Relaxed crystal structures

RbY2CuSe4 (Cmcm), relaxed in r2SCAN+rVV10:
{"group": "Cmcm", "cell": {"a": 4.11, "b": 14.133, "c": 14.278}, "sites": [["Rb", "4c", 0, 0.1098, 0.25], ["Y", "8f", 0, 0.3655, 0.0632], ["Cu", "4c", 0, 0.8372, 0.25], ["Se", "4a", 0, 0, 0], ["Se", "4c", 0, 0.4299, 0.25], ["Se", "8f", 0, 0.2632, 0.6106]]}

Na4CuAuAs2 (C2/m), relaxed in r2SCAN+rVV10:
{"group": "C2/m", "cell": {"a": 7.14, "b": 8.735, "c": 5.393, "beta": 91.39}, "sites": [["Na", "8j", 0.6482, 0.1766, 0.2537], ["Cu", "2a", 0, 0, 0], ["Au", "2c", 0, 0, 0.5], ["As", "4i", 0.2807, 0, 0.2313]]}

Na4CuAuSb2 (C2/m), relaxed in r2SCAN+rVV10:
{"group": "C2/m", "cell": {"a": 7.613, "b": 9.2, "c": 5.569, "beta": 91.12}, "sites": [["Na", "8j", 0.6533, 0.1778, 0.2569], ["Cu", "2a", 0, 0, 0], ["Au", "2c", 0, 0, 0.5], ["Sb", "4i", 0.2863, 0, 0.2326]]}

Na4CuAuAs2 (Pmma), relaxed in r2SCAN+rVV10:
{"group": "Pmma", "cell": {"a": 5.503, "b": 8.734, "c": 7.091}, "sites": [["Na", "4k", 0.25, 0.1757, 0.6477], ["Na", "4k", 0.25, 0.6774, 0.1518], ["Cu", "2a", 0, 0, 0], ["Au", "2d", 0, 0.5, 0.5], ["As", "2e", 0.25, 0, 0.2655], ["As", "2f", 0.25, 0.5, 0.7949]]}

Na4CuAgAs2 (Pmma), relaxed in r2SCAN+rVV10:
{"group": "Pmma", "cell": {"a": 5.421, "b": 8.74, "c": 7.244}, "sites": [["Na", "4k", 0.25, 0.1744, 0.6506], ["Na", "4k", 0.25, 0.6766, 0.142], ["Cu", "2a", 0, 0, 0], ["Ag", "2d", 0, 0.5, 0.5], ["As", "2e", 0.25, 0, 0.2632], ["As", "2f", 0.25, 0.5, 0.7921]]}

Na4CuAuSb2 (Pnnm), relaxed in r2SCAN+rVV10:
{"group": "Pnnm", "cell": {"a": 7.616, "b": 5.571, "c": 9.204}, "sites": [["Na", "8h", 0.6541, 0.2635, 0.1775], ["Cu", "2a", 0, 0, 0], ["Au", "2c", 0, 0.5, 0], ["Sb", "4g", 0.2861, 0.2264, 0]]}

Na4CuAgSb2 (Amm2), relaxed in r2SCAN+rVV10:
{"group": "Amm2", "cell": {"a": 11.105, "b": 9.198, "c": 7.762}, "sites": [["Na", "4d", 0, 0.1774, 0.65], ["Na", "4e", 0.5, 0.1767, 0.6726], ["Na", "8f", 0.2464, 0.1772, 0.3665], ["Cu", "4c", 0.1162, 0, -0.0018], ["Ag", "4c", 0.3666, 0, 0.0267], ["Sb", "2a", 0, 0, 0.2762], ["Sb", "2b", 0.5, 0, 0.315], ["Sb", "4c", 0.243, 0, 0.7299]]}

Li4CuAlSi2 (P-4m2), relaxed in r2SCAN+rVV10:
{"group": "P-4m2", "cell": {"a": 4.201, "c": 5.992}, "sites": [["Cu", "1a", 0, 0, 0], ["Al", "1c", 0.5, 0.5, 0.5], ["Si", "2g", 0, 0.5, 0.2424], ["Li", "1b", 0.5, 0.5, 0], ["Li", "1d", 0, 0, 0.5], ["Li", "2g", 0, 0.5, 0.7772]]}
